Relaxed point defects in SrBiSn2 (R-3m)

Each is one defect in a periodic cell, named by the atoms that it adds and removes. Nearby atoms may have rearranged, and its site needn't be the most stable one. Unless it was free, the lattice is the bulk crystal's, which may come from another functional.

One Bi vacancy (Bi17Sn36Sr18), relaxed in r2SCAN+rVV10:
71
Lattice="-10.5745 6.1052 0 31.7234 -6.1052 0 -3.5248 -2.0351 -16.8391" pbc="T T T"
Bi 21.149 -6.085 -15.397
Bi 19.369 -3.126 -15.4
Bi 15.859 -3.019 -15.399
Bi 12.408 -2.948 -15.431
Bi 3.552 -0.147 -15.414
Bi -3.5 0.078 -15.351
Bi -8.688 3.13 -15.42
Sr 24.722 -6.005 -15.27
Bi 8.771 -3.115 -15.34
Sr 7.014 -0.085 -15.317
Sr 0.025 0.001 -15.216
Sn -5.014 1.215 -12.651
Sn 19.624 -4.954 -12.631
Sn 15.644 -4.947 -12.597
Sn 22.678 -4.941 -12.583
Sn 7.048 -2.312 -12.602
Sn 14.121 -2.289 -12.603
Sn -2.006 1.165 -12.561
Sn 2.062 1.157 -12.606
Sn -10.544 3.773 -12.594
Sr 3.56 -2.046 -12.455
Sr 10.604 -2.04 -12.468
Sr 17.649 -2.021 -12.448
Sr 24.682 -6.095 -9.798
Sn 8.561 -3.154 -9.823
Sn 12.576 -3.17 -9.797
Sn 15.625 -3.191 -9.815
Sn 19.639 -3.179 -9.789
Sr -0.013 0.015 -9.792
Sr 7.061 0.029 -9.792
Sn -3.551 0.302 -9.826
Sn 3.522 0.257 -9.826
Sn 10.601 0.269 -9.798
Sn -9.03 2.932 -9.809
Sn -5.072 2.953 -9.767
Sn 14.082 -2.287 -7.062
Sr 10.557 -2.047 -7.062
Sr 17.611 -2.035 -7.108
Sn 1.99 1.149 -7.073
Sn 22.658 -4.979 -7.026
Sn 26.65 -4.953 -7.046
Sn 7.029 -2.3 -7.048
Sn 21.124 -2.307 -7.045
Sn -2.002 1.147 -7.016
Sn 5.041 1.14 -7.036
Sn 9.026 1.15 -7.036
Sr -7.084 4.061 -7.031
Sr 0.007 -0.011 -4.395
Sr 7.031 -0.018 -4.37
Sr 14.103 -0.011 -4.362
Sn 28.212 -5.841 -4.258
Sn 15.61 -3.199 -4.292
Sn 19.621 -3.211 -4.259
Sn 3.515 0.277 -4.258
Sn -5.023 2.891 -4.262
Sn 2.002 2.917 -4.255
Sn 22.648 -3.213 -4.197
Sn 10.556 0.262 -4.238
Sn -2.004 2.905 -4.218
Sr 17.611 -2.085 -1.581
Sr -7.016 4.069 -1.564
Sr 10.573 -2.042 -1.541
Bi -1.744 0.972 -1.454
Bi 5.212 1.032 -1.452
Bi 26.434 -5.108 -1.397
Bi 14.071 -2.067 -1.401
Bi 21.137 -2.035 -1.439
Bi 8.723 0.914 -1.388
Bi 1.781 1.033 -1.418
Bi 12.359 1.005 -1.448
Bi -3.492 4.128 -1.384
